Relaxed structures from a DFT study of one H2O molecule in amorphous AlN

They can include metastable forms, forms that only their symmetry keeps from distorting, and reference structures, such as a clean host or a free molecule. Many lattices were held, and may come from another functional. Learned potentials proposed many of the starting structures, and made any amorphous part.

A cell of the film with one added H2O (54 Al, 2 H, 54 N and 1 O atoms), relaxed in r2SCAN+rVV10:
111
Lattice="10.9752 -0.1282 -0.0879 -0.1298 10.3361 -0.1407 -0.0897 -0.1391 10.4446" pbc="T T T"
Al 2.871 6.729 0.081
N 5.566 2.519 0.194
N 6.037 5.396 0.21
N 10.486 3.857 0.267
N 10.848 8.018 0.345
Al 0.692 2.573 0.648
Al 7.084 6.817 0.56
N 3.79 8.333 0.716
Al 3.788 2.566 0.879
Al 10.769 9.91 0.918
Al 2.563 9.755 1.131
N 6.398 0.222 1.223
N 8.731 6.101 1.244
Al 7.578 9.305 1.186
N 1.834 5.944 1.318
N 8.428 2.716 1.573
Al 6.723 2.045 1.72
Al 9.389 4.438 1.676
N 3.5 0.992 1.826
Al 0.626 7.147 1.797
Al 5.418 4.923 1.937
N 6.691 7.838 2.075
N 9.125 10.034 2.124
N 3.947 3.734 2.278
Al 4.808 7.899 2.254
N 1.159 9.904 2.402
Al 5.076 0.342 2.563
N 0.511 2.342 2.594
Al 9.46 1.602 2.691
Al 2.86 5.253 2.684
Al 7.812 6.541 2.836
N 4.434 6.237 2.892
Al 2.006 1.226 3.022
N 6.917 4.947 3.287
N 5.897 1.784 3.423
N 9.919 4.624 3.477
N 4.549 9.265 3.488
N 0.498 7.374 3.565
Al 8.8 9.204 3.786
Al 4.376 2.76 3.865
Al 0.525 3.769 3.901
Al 0.633 9.139 3.948
N 8.677 7.358 4.208
N 1.94 4.951 4.308
Al 5.486 5.629 4.338
Al 10.173 6.293 4.302
N 8.682 2.137 4.41
Al 8.321 4.039 4.354
N 2.953 1.423 4.671
Al 5.847 8.857 4.789
Al 7.008 1.347 4.859
Al 3.375 9.87 4.863
N 7.397 9.871 4.857
N 10.249 9.9 5.014
N 4.794 4.108 5.095
Al 1.642 6.908 5.144
N 1.866 8.889 5.31
N 5.939 7.061 5.383
Al 10.028 1.5 5.537
N 0.383 2.977 5.633
Al 3.157 4.673 5.705
Al 7.715 6.749 5.731
N 8.371 4.922 6.038
N -0.027 6.431 6.111
Al 2.029 2.111 6.234
N 4.619 9.356 6.152
N 3.121 6.433 6.326
Al 8.661 9.605 6.279
Al 0.738 9.644 6.518
N 6.181 1.782 6.59
Al -0.022 4.611 6.602
Al 4.621 7.528 6.636
Al 5.185 3.384 6.76
N 3.248 3.264 7.101
N 8.199 7.982 7.052
N 9.251 0.945 7.238
Al 9.881 7.164 7.379
Al 5.283 0.267 7.46
N 1.292 0.924 7.576
H 9.662 2.249 7.676
Al 7.948 4.62 7.813
Al 7.562 1.507 7.876
H 0.203 2.793 7.93
O 10.294 3.098 7.946
N 10.724 8.806 7.856
N 6.031 4.541 7.998
Al 2.345 6.2 7.97
N 1.094 4.841 8.133
N 5.282 7.608 8.435
Al 10.616 0.307 8.547
Al 7.02 8.483 8.482
N 6.786 0.002 8.611
N 9.369 5.846 8.69
Al 2.576 3.821 8.784
N 4.126 0.145 9.01
N 7.927 2.991 8.964
Al 5.146 5.813 8.993
N 2.284 7.676 8.96
Al 2.394 0.855 9.168
Al 10.663 4.625 9.201
N 3.446 5.345 9.292
Al 3.875 8.618 9.285
Al 0.811 8.541 9.415
Al 6.324 3.674 9.685
Al 5.662 0.594 10.031
N 2.253 2.527 10.091
N 7.802 8.077 10.086
Al 9.282 6.957 10.245
N 1.365 10.08 10.176
N 10.246 0.963 10.256
Al 9.068 2.407 10.311

A cell of the film with one added H2O (54 Al, 2 H, 54 N and 1 O atoms), relaxed in r2SCAN+rVV10:
111
Lattice="10.9752 -0.1282 -0.0879 -0.1298 10.3361 -0.1407 -0.0897 -0.1391 10.4446" pbc="T T T"
O 8.357 0.456 -0.056
Al 2.846 6.699 0.054
N 5.606 2.5 0.163
N 6.011 5.384 0.205
N 10.488 3.88 0.281
N 10.822 8.036 0.356
Al 7.041 6.826 0.57
Al 0.754 2.651 0.666
N 3.787 8.278 0.693
Al 3.827 2.564 0.877
Al 7.611 9.415 1.081
Al -0.065 10.03 1.063
N 8.72 6.108 1.241
Al 2.63 9.727 1.178
N 6.263 0.167 1.256
N 1.788 5.909 1.279
N 8.452 2.715 1.588
Al 6.743 1.985 1.698
Al 9.367 4.441 1.688
N 3.506 1.011 1.847
Al 0.596 7.129 1.789
Al 5.424 4.92 1.942
N 6.709 7.867 2.077
N 9.195 10.05 2.14
Al 4.828 7.907 2.233
N 3.963 3.736 2.272
N 1.225 9.897 2.45
Al 5.052 0.35 2.614
N 0.528 2.36 2.615
Al 9.492 1.612 2.728
Al 2.852 5.243 2.662
Al 7.815 6.569 2.834
N 4.427 6.241 2.878
Al 2.021 1.242 3.038
N 6.932 4.965 3.312
N 5.909 1.793 3.426
N 9.925 4.637 3.486
N 4.515 9.247 3.492
N 0.512 7.372 3.553
Al 8.806 9.218 3.776
Al 4.384 2.764 3.866
Al 0.514 3.768 3.935
Al 0.627 9.139 3.967
N 8.69 7.363 4.212
N 1.94 4.937 4.286
Al 5.477 5.638 4.33
Al 10.187 6.31 4.303
N 8.685 2.142 4.43
Al 8.338 4.033 4.354
N 2.944 1.439 4.692
Al 5.842 8.846 4.777
N 7.392 9.864 4.846
Al 7.013 1.342 4.854
Al 3.357 9.867 4.868
N 10.259 9.899 5.025
N 4.797 4.115 5.091
Al 1.651 6.913 5.134
N 1.869 8.868 5.315
N 5.943 7.046 5.394
Al 9.992 1.538 5.628
N 0.325 3.02 5.713
Al 3.148 4.658 5.684
Al 7.733 6.743 5.722
N 8.501 4.895 6.074
N -0.002 6.48 6.126
N 4.612 9.342 6.141
Al 1.994 2.127 6.266
N 3.091 6.404 6.324
Al 8.67 9.594 6.275
Al 10.827 4.539 6.501
Al 0.751 9.625 6.521
N 6.17 1.791 6.579
Al 4.585 7.51 6.619
Al 5.18 3.392 6.759
N 8.189 7.966 7.041
N 3.24 3.275 7.087
N 9.228 0.906 7.239
Al 5.254 0.275 7.432
Al 9.889 7.219 7.393
N 1.353 0.887 7.56
Al 7.595 1.55 7.816
Al 8.001 4.626 7.842
Al 2.253 6.136 7.938
N 10.707 8.862 7.871
N 6.063 4.537 7.994
N 0.959 4.694 8.141
Al 10.66 0.466 8.411
N 5.215 7.568 8.411
Al 6.944 8.405 8.419
N 6.741 -0.023 8.549
N 9.405 5.899 8.713
Al 2.528 3.756 8.76
N 8.018 3.016 8.934
N 2.208 7.613 8.943
N 4.101 0.116 8.985
Al 5.1 5.772 8.979
Al 2.385 0.831 9.2
N 3.382 5.301 9.248
Al 3.808 8.587 9.261
Al 10.745 4.821 9.375
Al 0.786 8.562 9.415
H 7.762 0.069 9.505
Al 6.374 3.672 9.681
Al 5.586 0.56 10.041
N 7.716 8.03 10.035
N 2.299 2.513 10.109
N 10.499 1.083 10.181
N 1.449 10.014 10.229
H 9.3 0.349 10.285
Al 9.097 2.386 10.312
Al 9.231 7.009 10.255

A cell of the film with one added H2O (54 Al, 2 H, 54 N and 1 O atoms), relaxed in r2SCAN+rVV10:
111
Lattice="10.7429 0.1716 0.0752 0.1705 10.4716 0.0191 0.0749 0.0191 10.5014" pbc="T T T"
Al 5.041 0.654 0.085
N 8.496 3.496 0.097
Al 10.523 6.79 0.256
Al 6.904 7.572 0.292
N 5.338 6.676 0.607
Al 3.64 3.274 0.728
N 2.523 7.693 0.729
Al 7.809 0.346 0.83
N 8.457 6.473 0.817
Al 4.272 8.158 0.966
N 10.518 8.672 1.008
Al 2.501 5.95 1.264
N 5.321 3.7 1.428
N 7.458 9.084 1.363
N 0.625 5.663 1.466
N 10.539 2.608 1.732
N 2.222 10.482 1.754
N 5.114 0.661 1.931
Al 8.951 8.126 1.87
Al 1.513 8.703 1.87
Al 8.684 3.058 1.952
N 2.392 3.1 2.139
Al 0.734 3.976 2.099
Al 5.232 5.44 2.05
H 10.296 9.849 2.099
H 9.916 0.983 2.249
N 7.668 1.57 2.15
Al 5.896 2.272 2.337
Al 1.349 1.586 2.423
N 4.471 8.683 2.724
Al 6.172 9.551 2.745
N 3.526 5.726 2.834
Al 8.224 5.818 2.787
O 10.09 10.589 2.782
Al 3.817 10.445 2.858
Al 0.373 6.351 3.203
N 6.482 5.864 3.431
N 9.332 7.177 3.41
N 8.639 4.144 3.476
Al 2.774 4.214 3.636
N 1.57 7.817 3.559
Al 3.504 7.354 3.753
N 0.779 4.603 3.907
Al 7.498 1.17 4.008
N 0.853 1.579 4.227
N 6.186 2.488 4.175
Al 6.794 4.2 4.349
N 7.025 9.938 4.307
Al 10.263 0.514 4.583
Al 10.168 3.293 4.601
N 3.73 0.519 4.66
N 8.964 1.771 4.933
N 3.406 3.226 5.033
Al 2.372 1.682 5.245
Al 6.044 6.609 5.152
Al 9.165 7.688 5.193
Al 4.832 2.049 5.263
N 4.539 7.723 5.322
Al 1.014 8.149 5.34
N 10.163 9.332 5.355
Al 0.871 5.171 5.716
N 2.564 5.861 5.82
Al 4.053 9.519 5.788
N 5.871 4.875 5.947
Al 6.868 9.292 5.989
N 10.632 6.905 6.138
N 7.49 7.488 6.105
Al 3.805 4.557 6.247
N 10.646 3.824 6.403
N 2.312 8.921 6.452
Al 8.813 1.668 6.727
Al 3.301 7.248 6.702
N 2.357 1.478 7.147
N 5.344 9.737 7.138
Al 9.77 9.841 7.053
N 5.325 2.262 7.171
N 7.962 10.495 7.154
N 10.521 0.923 7.273
Al 0.753 2.353 7.425
Al 6.372 3.867 7.468
Al 1.692 10.328 7.532
Al 6.106 0.741 7.739
N 8.129 2.989 7.807
Al 9.632 4.204 7.926
Al 7.338 6.641 7.862
N 3.353 4.183 7.972
Al 10.307 7.062 7.989
Al 3.662 2.391 8.173
N 8.969 5.835 8.427
N 3.869 7.248 8.481
N 9.715 8.801 8.572
Al 5.091 8.659 8.665
N 6.383 5.201 8.825
Al 7.983 9.544 8.828
N 0.426 3.362 8.985
N 6.882 8.099 9.002
Al 1.925 4.722 9.055
N 0.941 6.486 9.107
N 1.666 9.698 9.292
Al 2.295 7.822 9.407
Al 8.008 2.147 9.47
Al 4.639 5.709 9.481
N 6.754 0.722 9.636
Al 10.621 9.799 9.907
N 3.667 1.763 10
Al 7.981 5.144 9.963
N 9.377 0.865 10.178
N 4.495 9.539 10.191
Al 2.721 0.1 10.38
Al 10.294 2.618 10.415
N 3.174 4.897 10.438

A cell of the film with one added H2O (54 Al, 2 H, 54 N and 1 O atoms), relaxed in r2SCAN+rVV10:
111
Lattice="10.7429 0.1716 0.0752 0.1705 10.4716 0.0191 0.0749 0.0191 10.5014" pbc="T T T"
Al 5.045 0.653 0.106
N 8.488 3.444 0.095
Al 10.495 6.794 0.238
Al 6.939 7.584 0.333
Al 3.679 3.27 0.714
N 5.367 6.707 0.685
N 2.526 7.701 0.725
Al 7.875 0.313 0.849
N 8.451 6.456 0.817
Al 4.264 8.186 0.995
N 10.511 8.636 0.966
Al 2.539 5.946 1.223
N 5.349 3.688 1.449
N 0.663 5.65 1.401
N 7.477 9.081 1.393
N 10.59 2.589 1.649
N 2.215 10.467 1.745
Al 1.442 8.715 1.844
N 5.131 0.679 1.949
Al 8.765 2.957 1.919
Al 9 8.172 1.902
Al 0.738 3.963 2.028
N 2.402 3.091 2.091
Al 5.27 5.415 2.12
N 7.736 1.489 2.194
Al 1.307 1.562 2.363
Al 5.957 2.27 2.377
Al 8.251 5.779 2.723
N 4.478 8.698 2.739
N 3.537 5.726 2.818
Al 6.181 9.564 2.767
Al 3.819 10.455 2.851
Al 0.39 6.334 3.14
N 8.74 4.106 3.333
N 9.346 7.136 3.381
N 6.532 5.808 3.497
N 1.556 7.807 3.529
Al 2.776 4.194 3.582
Al 3.473 7.365 3.747
N 0.802 4.598 3.863
Al 7.577 1.138 4.052
N 0.867 1.571 4.177
N 6.274 2.502 4.225
N 7.061 9.907 4.328
Al 7 4.188 4.42
Al 10.226 3.273 4.508
N 3.775 0.533 4.642
N 8.991 1.828 4.981
N 3.377 3.222 4.996
Al 10.413 0.656 5.081
Al 9.147 7.742 5.112
Al 2.4 1.652 5.196
Al 5.92 6.557 5.172
Al 4.852 2.117 5.256
N 4.518 7.772 5.314
Al 0.993 8.148 5.304
N 10.129 9.341 5.252
Al 0.856 5.238 5.662
O 8.16 4.852 5.806
N 2.532 5.925 5.791
Al 4.013 9.552 5.796
H 9.138 4.643 5.895
H 8.033 5.852 5.922
N 5.59 4.914 6.043
Al 6.813 9.254 5.998
N 10.576 6.933 6.118
N 7.474 7.425 6.119
Al 3.691 4.56 6.237
N 10.639 3.906 6.384
N 2.275 8.929 6.439
Al 3.296 7.276 6.698
Al 8.814 1.655 6.781
N 10.505 0.805 7.043
Al 9.689 9.735 7.011
N 2.356 1.409 7.085
N 5.315 9.75 7.145
N 5.293 2.301 7.206
N 7.926 10.475 7.158
Al 1.213 2.854 7.408
Al 6.361 3.914 7.449
Al 1.606 10.355 7.506
Al 6.09 0.755 7.739
N 8.107 2.962 7.842
N 2.788 3.942 7.768
Al 9.639 4.135 8.004
Al 7.341 6.666 7.953
Al 10.293 7.042 7.982
Al 3.634 2.313 8.157
N 8.978 5.808 8.471
N 3.881 7.249 8.489
N 9.682 8.768 8.564
Al 5.081 8.688 8.675
N 6.38 5.21 8.86
Al 7.976 9.58 8.861
N 0.392 3.386 9.014
N 6.869 8.125 9.043
Al 1.855 4.782 9.121
N 0.94 6.51 9.097
N 1.643 9.717 9.275
Al 2.289 7.847 9.404
Al 7.967 2.126 9.485
N 6.732 0.708 9.642
Al 4.747 5.855 9.615
Al 10.607 9.758 9.908
N 3.677 1.764 9.987
Al 7.994 5.111 10
N 9.351 0.822 10.1
N 4.48 9.548 10.204
N 3.258 4.903 10.35
Al 2.705 0.103 10.371
Al 10.294 2.555 10.37

A cell of the film (54 Al and 54 N atoms), relaxed in r2SCAN+rVV10:
108
Lattice="10.7429 0.1716 0.0752 0.1705 10.4716 0.0191 0.0749 0.0191 10.5014" pbc="T T T"
Al 5.042 0.649 0.095
N 8.484 3.479 0.113
Al 10.509 6.791 0.254
Al 6.914 7.566 0.309
N 5.332 6.683 0.614
Al 3.646 3.265 0.739
N 2.507 7.712 0.734
Al 7.883 0.325 0.836
N 8.451 6.46 0.819
Al 4.259 8.165 0.974
N 10.508 8.646 0.974
Al 2.502 5.965 1.255
N 5.336 3.685 1.44
N 7.469 9.085 1.371
N 0.633 5.667 1.453
N 10.561 2.642 1.701
N 2.191 10.479 1.754
N 5.113 0.663 1.936
Al 8.989 8.172 1.893
Al 1.435 8.721 1.86
Al 8.735 3.006 1.968
N 2.399 3.076 2.146
Al 0.759 3.981 2.073
Al 5.236 5.434 2.052
N 7.727 1.509 2.175
Al 5.929 2.252 2.343
Al 1.286 1.573 2.401
N 4.47 8.691 2.728
Al 6.171 9.559 2.746
N 3.526 5.725 2.826
Al 8.228 5.816 2.756
Al 3.802 10.451 2.851
Al 0.375 6.347 3.187
N 6.49 5.857 3.429
N 9.334 7.168 3.405
N 8.642 4.141 3.463
N 1.562 7.814 3.547
Al 2.781 4.206 3.623
Al 3.495 7.355 3.745
N 0.781 4.605 3.896
Al 7.548 1.142 4.019
N 0.869 1.584 4.216
N 6.226 2.469 4.177
Al 6.807 4.194 4.341
N 7.032 9.925 4.315
Al 10.138 3.349 4.577
N 3.749 0.52 4.655
N 8.964 1.809 4.963
N 3.432 3.229 5.02
Al 10.398 0.667 5.053
Al 6.046 6.602 5.147
Al 2.407 1.693 5.223
Al 9.156 7.696 5.174
Al 4.859 2.048 5.255
N 4.543 7.72 5.318
Al 1 8.161 5.312
N 10.143 9.358 5.32
Al 0.872 5.19 5.704
N 2.568 5.863 5.809
Al 4.056 9.514 5.773
N 5.871 4.868 5.944
Al 6.847 9.278 5.994
N 10.628 6.926 6.131
N 7.49 7.487 6.111
Al 3.806 4.558 6.24
N 10.64 3.848 6.387
N 2.309 8.922 6.425
Al 8.711 1.674 6.741
Al 3.299 7.248 6.696
N 10.53 0.903 7.077
N 2.349 1.475 7.132
N 5.328 9.728 7.143
Al 9.721 9.796 7.054
N 5.324 2.258 7.173
N 7.943 10.494 7.169
Al 0.757 2.375 7.386
Al 6.357 3.875 7.475
Al 1.716 10.313 7.519
Al 6.076 0.728 7.76
N 8.114 3.002 7.826
Al 9.628 4.205 7.92
Al 7.338 6.644 7.874
N 3.331 4.171 7.955
Al 10.306 7.058 7.986
Al 3.654 2.388 8.171
N 8.966 5.832 8.43
N 3.859 7.249 8.48
N 9.706 8.798 8.575
Al 5.085 8.652 8.676
N 6.377 5.204 8.832
Al 7.974 9.554 8.86
N 0.412 3.341 8.96
N 6.879 8.101 9.015
Al 1.924 4.72 9.052
N 0.939 6.475 9.099
N 1.655 9.706 9.276
Al 2.285 7.818 9.412
Al 7.987 2.15 9.485
Al 4.642 5.722 9.497
N 6.748 0.716 9.642
Al 10.619 9.78 9.931
N 3.667 1.759 9.997
Al 7.98 5.132 9.975
N 9.379 0.863 10.111
N 4.486 9.541 10.196
Al 2.71 0.099 10.383
Al 10.291 2.614 10.406
N 3.178 4.892 10.438

A cell of the film with one added H2O (54 Al, 2 H, 54 N and 1 O atoms), relaxed in r2SCAN+rVV10:
111
Lattice="10.7071 0.0089 -0.0502 0.0083 10.5959 -0.0357 -0.0521 -0.0339 10.4276" pbc="T T T"
Al 3.646 7.27 0.035
Al 9.765 8.948 0.05
N 4.459 5.444 0.106
Al 1.842 9.622 0.064
Al 4.647 9.982 0.164
Al 6.132 1.78 0.298
N 4.245 2.03 0.387
N 0.118 6.086 0.443
N 5.121 8.25 0.376
Al 6.841 8.688 0.509
H 1.795 2.615 0.741
Al 0.496 4.296 0.729
Al 3.678 3.844 0.793
Al 8.916 6.21 0.77
N 6.748 3.408 0.994
Al 8.637 3.251 1.15
N 8.441 8.015 1.155
N 0.541 9.066 1.204
N 3.208 10.076 1.313
N 6.482 10.588 1.264
Al 8.51 0.301 1.486
O 1.833 1.989 1.584
Al 0.913 7.275 1.681
N 2.815 7.142 1.776
Al 3.459 1.204 1.899
Al 4.227 5.965 1.985
N 8.663 4.903 2.065
N 8.972 1.895 2.332
H 1.46 2.626 2.273
N 3.575 4.371 2.586
Al 6.974 4.403 2.648
Al 3.188 8.73 2.67
N 0.573 3.907 2.818
N 5.862 5.86 2.755
Al 0.529 10.065 2.921
Al 8.915 8.217 2.978
N 9.33 10.025 3.041
N 10.405 7.009 3.058
Al 5.667 10.407 3.052
Al 9.971 5.218 3.308
N 4.472 1.249 3.395
Al 10.537 2.273 3.513
N 4.813 8.796 3.626
N 1.225 1.045 3.809
Al 2.156 4.355 3.825
Al 8.465 0.911 3.883
Al 5.912 7.269 3.901
N 1.68 8.902 3.858
Al 4.884 4.553 4.147
N 6.594 3.547 4.317
N 7.649 7.918 4.399
N 6.83 0.357 4.455
Al 2.93 1.469 4.51
Al 0.813 7.4 4.523
Al 5.745 1.895 4.737
N 3.25 3.297 4.94
N 9.377 2.033 5.032
N 1.622 5.75 4.999
N 9.339 5.067 5.067
N 4.869 6.158 5.255
Al 8.297 3.562 5.424
Al 4.286 9.126 5.413
Al 8.618 6.774 5.522
Al 1.847 9.681 5.546
Al 7.294 9.537 5.588
N 3.353 0.138 5.771
Al 3.119 6.26 6.021
N 10.329 7.463 5.974
Al 0.134 5.595 6.204
N 2.82 8.137 6.251
Al 9.776 0.93 6.476
N 5.789 8.91 6.45
N 5.282 2.101 6.575
Al 5.776 7.022 6.626
Al 3.772 3.277 6.666
N 0.566 10.259 6.685
N 8.566 10.136 6.892
N 7.543 6.609 7.041
Al 10.084 8.905 7.119
Al 4.18 0.751 7.305
N 8.136 3.543 7.306
N 3.164 4.903 7.423
Al 1.27 0.932 7.822
N 2.745 2.147 7.819
N 10.419 1.919 7.915
Al 6.519 2.635 7.86
N 0.273 5.012 8.001
Al 7.396 5.058 7.995
Al 3.163 8.352 8.025
N 4.704 7.178 8.174
Al 9.717 3.553 8.346
Al 1.841 4.026 8.341
Al 5.59 8.842 8.347
N 5.83 4.258 8.54
Al 4.441 5.423 8.611
Al 8.123 7.399 8.663
N 4.139 10.024 8.667
Al 7.907 10.555 8.709
N 9.897 8.013 8.802
N 6.73 1.323 9.073
N 7.199 8.902 9.139
Al 0.494 6.702 9.17
N 2.106 7.85 9.438
Al 2.786 1.839 9.638
N 1.407 0.587 9.66
N 7.792 5.817 9.702
Al 10.373 1.385 9.755
N 9.16 0.071 10.203
N 2.021 3.64 10.19
N 9.872 3.167 10.254
Al 6.279 4.807 10.3

A cell of the film with one added H2O (54 Al, 2 H, 54 N and 1 O atoms), relaxed in r2SCAN+rVV10:
111
Lattice="10.6413 0.0324 0.0757 0.0326 10.4312 -0.0131 0.0766 -0.0125 10.5771" pbc="T T T"
Al 7.988 2.458 0.228
N 0.084 7.625 0.187
Al 9.383 9.043 0.225
N 3.683 2.58 0.404
N 0.288 4.625 0.393
Al 3.356 9.034 0.496
Al 9.637 6.105 0.554
N 0.769 1.43 0.912
Al 5.567 2.263 0.897
N 4.992 9.437 0.973
N 6.888 3.678 1.092
N 3.016 5.317 1.34
Al 0.033 3.138 1.491
N 5.973 6.141 1.574
Al 7.162 7.578 1.655
N 9.027 2.283 1.827
Al 1.269 5.322 1.907
Al 0.579 8.213 1.885
Al 3.092 3.467 2.002
N 2.211 9.097 2.048
N 9.735 9.519 2.023
Al 10.042 0.836 2.193
N 8.656 6.305 2.237
Al 1.822 0.462 2.277
Al 7.274 4.98 2.413
N 6.003 1.393 2.516
Al 4.427 5.702 2.504
Al 5.591 9.997 2.521
N 1.216 3.724 2.823
N 2.978 1.727 2.932
N 0.719 6.678 2.997
N 7.008 8.869 2.954
Al 7.604 2.284 3.074
N 4.541 3.947 3.225
Al 4.67 2.102 3.487
Al 8.527 9.6 3.507
Al 3.097 8.424 3.582
N 0.442 0.831 3.722
Al 9.642 6.777 3.808
H 3.045 0.808 3.931
N 3.695 6.633 3.944
N 4.566 9.353 3.943
Al 1.578 2.433 4.051
N 7.396 3.973 4.081
N 8.201 0.936 4.328
Al 1.883 6.448 4.49
Al 6.125 8.521 4.515
N 9.373 8.509 4.701
O 2.797 0.322 4.834
Al 5.636 3.953 4.767
N 1.789 8.283 4.962
Al 0.352 9.397 4.959
Al 9.816 1.299 5.187
N 5.212 2.077 5.253
N 6.52 6.934 5.34
H 2.43 1.082 5.369
Al 4.76 6.518 5.543
Al 6.762 1.022 5.575
Al 8.562 4.411 5.559
N 9.458 6.047 5.583
Al 4.312 10.11 5.624
N 9.788 2.957 5.948
Al 8.231 7.465 5.942
N 6.136 9.779 5.878
N 2.087 2.506 5.979
N 1.638 5.395 5.981
Al 0.719 3.795 6.441
N 4.726 4.631 6.368
N 10.618 0.163 6.523
Al 3.987 2.714 6.502
Al 2.317 8.375 6.737
Al 0.202 6.29 6.886
N 3.761 7.207 6.984
N 3.001 10.076 7.073
Al 1.552 1.02 7.232
Al 3.093 5.472 7.165
N 7.794 4.231 7.256
N 7.341 1.195 7.364
Al 8.615 2.491 7.458
Al 6.916 9.715 7.503
N 8.284 8.375 7.623
N 0.74 7.936 7.691
Al 6.136 4.909 7.774
Al 9.978 9.292 7.767
N 10.665 4.803 8.027
N 4.334 1.885 8.152
Al 3.925 0.056 8.567
Al 4.654 7.695 8.586
Al 6.189 1.974 8.659
Al 8.991 4.548 8.732
N 5.505 9.418 8.685
N 1.332 2.136 8.828
N 2.854 4.707 8.881
N 5.974 6.441 8.874
Al 7.609 7.332 9.137
N 5.857 3.787 9.219
Al 1.073 4.036 9.247
N 9.155 2.675 9.301
Al 4.085 3.349 9.33
N 10.237 10.015 9.448
Al 1.308 8.507 9.471
Al 10.489 1.364 9.706
N 3.127 7.644 9.803
N 8.363 5.77 9.9
N 2.649 10.179 9.87
Al 3.076 5.931 10.249
N 6.698 1.214 10.284
Al 2.349 1.474 10.32
Al 6.333 9.795 10.349
Al 6.534 5.132 10.453
N 7.706 8.489 10.612

A cell of the film with one added H2O (54 Al, 2 H, 54 N and 1 O atoms), relaxed in r2SCAN+rVV10:
111
Lattice="10.48 -0.0149 0.0319 -0.0149 10.6329 0.0614 0.0319 0.0614 10.5229" pbc="T T T"
N 4.513 6.888 0.053
Al 6.422 7.088 0.097
N 7.034 8.832 0.123
N 5.426 4.026 0.185
Al 3.661 0.262 0.335
Al 0.8 0.861 0.349
Al 9.469 5.521 0.575
N 10.187 9.847 0.719
N 8.217 4.205 0.832
N 7.557 0.819 0.951
N 9.226 7.224 1.068
N 3.071 9.319 1.175
Al 2.128 4.245 1.294
Al 8.334 9.628 1.284
Al 9.597 3.195 1.528
Al 4.592 2.986 1.587
N 4.627 1.106 1.72
Al 6.661 4.54 1.655
N 0.366 4.858 1.725
Al 1.268 6.642 1.685
N 6.467 6.338 1.876
Al 4.561 6.591 1.902
N 1.468 0.942 2.1
N 2.899 5.789 2.178
Al 6.479 1.457 2.326
Al 0.667 9.829 2.327
Al 8.073 7.073 2.48
N 2.981 3.2 2.555
N 6.032 3.275 2.738
N 1.123 8.036 2.867
Al 2.967 8.726 2.915
N 7.77 8.908 3.021
Al 3.206 1.267 3.085
N 4.564 7.74 3.343
N 9.703 2.966 3.39
Al 5.976 8.875 3.455
Al 0.471 1.565 3.57
Al 10.285 4.792 3.603
Al 2.81 4.679 3.747
N 7.315 1.015 3.946
N 9.028 6.233 3.885
N 10.215 10.391 3.926
Al 10.254 7.674 4.117
N 2.758 10.074 4.185
Al 8.446 10.194 4.324
Al 5.47 3.52 4.484
N 4.455 1.886 4.627
Al 8.304 2.497 4.557
N 1.218 5.155 4.798
N 4.191 4.884 5.024
Al 4.78 6.696 4.981
Al 5.889 0.844 5.149
N 5.628 9.627 5.081
N 1.456 1.647 5.16
Al 1.116 10.15 5.2
N 7.185 3.849 5.265
Al 7.958 5.581 5.402
Al 3.835 9.451 5.516
Al 1.718 6.839 5.697
N 0.503 8.201 5.658
N 6.516 6.796 5.836
Al 3.153 1.688 5.883
N 3.436 7.639 5.91
N 8.359 9.576 6.147
N 8.976 1.903 6.216
Al 6.775 8.655 6.161
Al 0.258 1.682 6.607
Al 0.446 4.706 6.619
N 9.213 5.37 6.736
Al 3.503 4.657 6.815
N 3.696 0.067 6.939
N 6.372 1.411 6.853
Al 7.533 3.026 6.992
Al 9.968 8.975 7.031
Al 8.01 0.541 7.079
N 0.653 10.481 7.132
N 3.621 2.839 7.441
N 1.897 5.823 7.375
N 0.734 3.126 7.721
H 5.186 3.364 7.714
Al 6.127 6.709 7.743
Al 3.248 7.179 7.682
Al 4.838 1.351 7.844
O 6.035 3.909 7.861
H 5.475 4.821 7.856
N 6.184 8.561 7.925
N 4.492 5.793 8.011
Al 2.162 10.357 8.206
Al 8.989 6.227 8.343
Al 4.684 9.527 8.337
N 9.44 8.07 8.594
N 3.065 8.707 8.674
Al 2.265 2.771 8.822
N 8.155 2.982 8.799
N 8.054 0.125 8.864
Al 7.818 8.933 8.931
Al 9.915 3.457 9.048
N 7.22 6.088 9.134
Al 1.384 5.696 9.278
N 4.974 0.338 9.412
N 10.121 5.239 9.416
N 2.243 0.995 9.61
Al 7.109 4.208 9.696
Al 4.254 5.228 9.88
Al 8.542 1.53 9.962
N 2.538 4.332 9.958
Al 6.559 10.646 10.234
N 1.43 7.196 10.399
Al 3.063 8.102 10.428
Al 10.289 8.216 10.357
N 10.168 2.3 10.552
